Relaxed surfaces of AgCrSe2 (R3m)

Miller indices refer to the conventional cell with roughly a = 3.7 Å, c = 21.2 Å. A slab's termination, or an adsorbate's site, needn't be the most stable one. Unless it was free, the lattice is the bulk crystal's, which may come from another functional.

A (10-14) slab (16 Ag, 16 Cr and 32 Se atoms), relaxed in r2SCAN with the first 28 atoms held:
64
Lattice="7.4586 0 0 0 16.4983 0 0 0 25.4187" pbc="T T F"
Se 0 5.496 11.389
Se 3.729 5.496 11.389
Se 0 13.745 11.389
Se 3.729 13.745 11.389
Cr 1.865 7.181 11.619
Cr 5.594 7.181 11.619
Cr 1.865 15.43 11.619
Cr 5.594 15.43 11.619
Se 0 0.707 11.795
Se 3.729 0.707 11.795
Se 0 8.957 11.795
Se 3.729 8.957 11.795
Ag 0 3.338 12.709
Ag 3.729 3.338 12.709
Ag 0 11.587 12.709
Ag 3.729 11.587 12.709
Se 1.865 7.182 14.143
Se 5.594 7.182 14.143
Se 1.865 15.431 14.143
Se 5.594 15.431 14.143
Cr 0 0.618 14.374
Cr 3.729 0.618 14.374
Cr 0 8.867 14.374
Cr 3.729 8.867 14.374
Se 1.865 2.393 14.549
Se 5.594 2.393 14.549
Se 1.865 10.643 14.549
Se 5.594 10.643 14.549
Se 1.874 3.944 8.317
Se 5.585 12.193 8.316
Se 5.626 3.887 8.432
Se 1.833 12.136 8.432
Ag 1.57 1.469 8.732
Ag 5.889 9.718 8.731
Cr 3.739 5.533 8.941
Cr 3.72 13.781 8.941
Cr 0.021 5.498 8.976
Se 1.852 7.244 8.998
Se 5.633 7.221 9.01
Cr 7.438 13.747 8.976
Se 1.826 15.47 9.01
Se 5.607 15.492 8.998
Ag 6.226 1.6 9.521
Ag 1.232 9.85 9.522
Ag 3.701 2.71 10.012
Ag 3.758 10.959 10.012
Ag 1.483 5.108 15.628
Ag 5.993 5.112 15.628
Ag 1.484 13.354 15.627
Ag 5.994 13.364 15.628
Se 0.001 0.579 16.907
Se 3.73 0.593 16.931
Se 3.729 8.842 16.931
Se 7.457 8.828 16.907
Cr 1.812 2.304 16.989
Cr 5.648 2.304 16.989
Ag 3.735 6.311 17.04
Cr 1.81 10.552 16.99
Cr 5.646 10.553 16.989
Ag 3.735 14.56 17.04
Se 0.001 3.976 17.507
Se -0.001 12.225 17.507
Se 3.731 3.869 17.559
Se 3.727 12.118 17.559

A (11-20) slab (12 Ag, 12 Cr and 24 Se atoms), relaxed in r2SCAN:
48
Lattice="6.4593 0 0 -2.1531 14.0719 0 0 0 23.7232" pbc="T T F"
Se 0.09 2.535 7.144
Se 4.159 5.139 7.059
Se 2.244 9.571 7.144
Se -0.147 12.175 7.059
Cr 2.145 3.805 7.542
Cr 4.298 10.841 7.542
Ag 0.352 0.095 7.757
Ag 2.505 7.131 7.757
Ag 5.103 6.93 8.806
Ag 0.796 13.966 8.806
Cr 5.349 3.794 8.969
Cr 1.043 10.83 8.969
Se 1.004 5.28 9.098
Se 3.157 12.316 9.098
Se 3.26 2.409 9.167
Se -1.046 9.444 9.167
Se -0.03 2.506 10.906
Se 4.303 5.221 10.922
Ag 2.276 7.015 10.935
Se 2.123 9.542 10.906
Se -0.004 12.257 10.922
Ag -2.03 14.051 10.935
Cr 2.131 3.811 10.959
Cr 4.284 10.846 10.959
Se 3.2 2.506 12.817
Cr 5.36 3.811 12.764
Se 1.073 5.221 12.801
Ag -0.953 7.015 12.788
Se -1.107 9.542 12.817
Cr 1.054 10.846 12.764
Se 3.226 12.257 12.801
Ag 1.2 14.051 12.788
Se 0.03 2.409 14.556
Se 4.233 5.28 14.625
Se 2.183 9.444 14.556
Se -0.073 12.316 14.625
Cr 2.119 3.794 14.754
Cr 4.272 10.83 14.754
Ag 1.873 6.93 14.918
Ag 4.026 13.966 14.918
Ag 3.581 0.095 15.966
Ag -0.725 7.131 15.966
Cr 5.374 3.805 16.181
Cr 1.068 10.841 16.181
Se 3.32 2.535 16.579
Se -0.986 9.571 16.579
Se 0.93 5.139 16.664
Se 3.083 12.175 16.664

A (10-14) slab (8 Ag, 8 Cr and 16 Se atoms), relaxed in r2SCAN with the first 16 atoms held:
32
Lattice="3.7293 0 0 0 16.4983 0 0 0 23.9848" pbc="T T F"
Se 1.865 2.304 9.955
Se 1.865 10.553 9.955
Cr 0 3.99 10.185
Cr 0 12.239 10.185
Se 1.865 5.765 10.361
Se 1.865 14.014 10.361
Ag 1.865 0.146 11.275
Ag 1.865 8.395 11.275
Se 0 3.99 12.709
Se 0 12.239 12.709
Cr 1.865 5.676 12.94
Cr 1.865 13.925 12.94
Se 0 7.451 13.116
Se 0 15.7 13.116
Ag 0 1.832 14.03
Ag 0 10.081 14.03
Se 0 0.792 7.036
Se 0 9.042 7.036
Cr 1.865 2.334 7.543
Cr 1.865 10.583 7.543
Se 0 4.095 7.619
Se 0 12.344 7.619
Ag 0 6.659 7.831
Ag 0 14.908 7.831
Se 1.865 5.72 15.566
Cr 0 7.409 15.584
Se 1.865 13.969 15.566
Cr 0 15.658 15.584
Ag 1.865 3.219 15.709
Ag 1.865 11.469 15.709
Se 1.865 0.758 16.164
Se 1.865 9.007 16.164

A (10-11) slab (8 Ag, 8 Cr and 16 Se atoms), relaxed in r2SCAN with the first 16 atoms held:
32
Lattice="3.7293 0 0 0 14.2357 0 0 0 25.6914" pbc="T T F"
Se 0 3.438 10.392
Se 1.865 10.556 10.392
Ag 0 0.937 10.775
Ag 1.865 8.055 10.775
Cr 1.865 4.903 11.257
Cr 0 12.021 11.257
Se 0 6.472 12.106
Se 1.865 13.59 12.106
Se 1.865 3.927 13.585
Se 0 11.045 13.585
Ag 1.865 1.426 13.968
Ag 0 8.544 13.968
Cr 0 5.392 14.45
Cr 1.865 12.509 14.45
Se 1.865 6.961 15.299
Se 0 14.079 15.299
Se 1.865 3.049 7.141
Se 0 10.167 7.141
Cr 0 4.332 8.13
Cr 1.865 11.45 8.13
Ag 1.865 0.836 8.365
Ag 0 7.954 8.365
Se 1.865 5.999 8.84
Se 0 13.117 8.84
Se 0 4.437 16.82
Se 1.865 11.555 16.82
Ag 0 1.922 17.331
Ag 1.865 9.039 17.331
Cr 1.865 6.031 17.556
Cr 0 13.149 17.556
Se 1.865 0.291 18.54
Se 0 7.408 18.54

A (10-17) slab (10 Ag, 10 Cr and 20 Se atoms), relaxed in r2SCAN with the first 8 atoms held:
40
Lattice="3.7293 0 0 0 20.6198 0 0 0 23.7496" pbc="T T F"
Se 1.865 4.276 11.608
Se 0 14.586 11.608
Ag 1.865 7.055 11.787
Ag 0 17.364 11.787
Cr 0 2.518 11.913
Cr 1.865 12.828 11.913
Se 1.865 0.832 12.141
Se 0 11.142 12.141
Se 0 9.813 7.145
Se 1.865 20.123 7.145
Ag 1.865 2.108 7.472
Ag 0 12.418 7.472
Se 0 6.505 7.654
Cr 1.865 8.16 7.665
Se 1.865 16.815 7.654
Cr 0 18.47 7.665
Se 0 1.952 9.424
Se 1.865 12.262 9.424
Cr 1.865 0.155 9.689
Cr 0 10.465 9.689
Ag 0 5.322 9.871
Ag 1.865 15.632 9.871
Se 1.865 8.833 10.01
Se 0 19.143 10.01
Se 0 6.631 13.78
Se 1.865 16.941 13.78
Cr 1.865 4.88 14.13
Ag 0 9.433 14.101
Cr 0 15.19 14.13
Ag 1.865 19.743 14.101
Se 0 3.2 14.351
Se 1.865 13.51 14.351
Ag 0 0.941 15.405
Ag 1.865 11.251 15.405
Cr 0 7.205 16.163
Cr 1.865 17.515 16.163
Se 1.865 8.937 16.316
Se 0 19.247 16.316
Se 1.865 5.578 16.557
Se 0 15.888 16.557
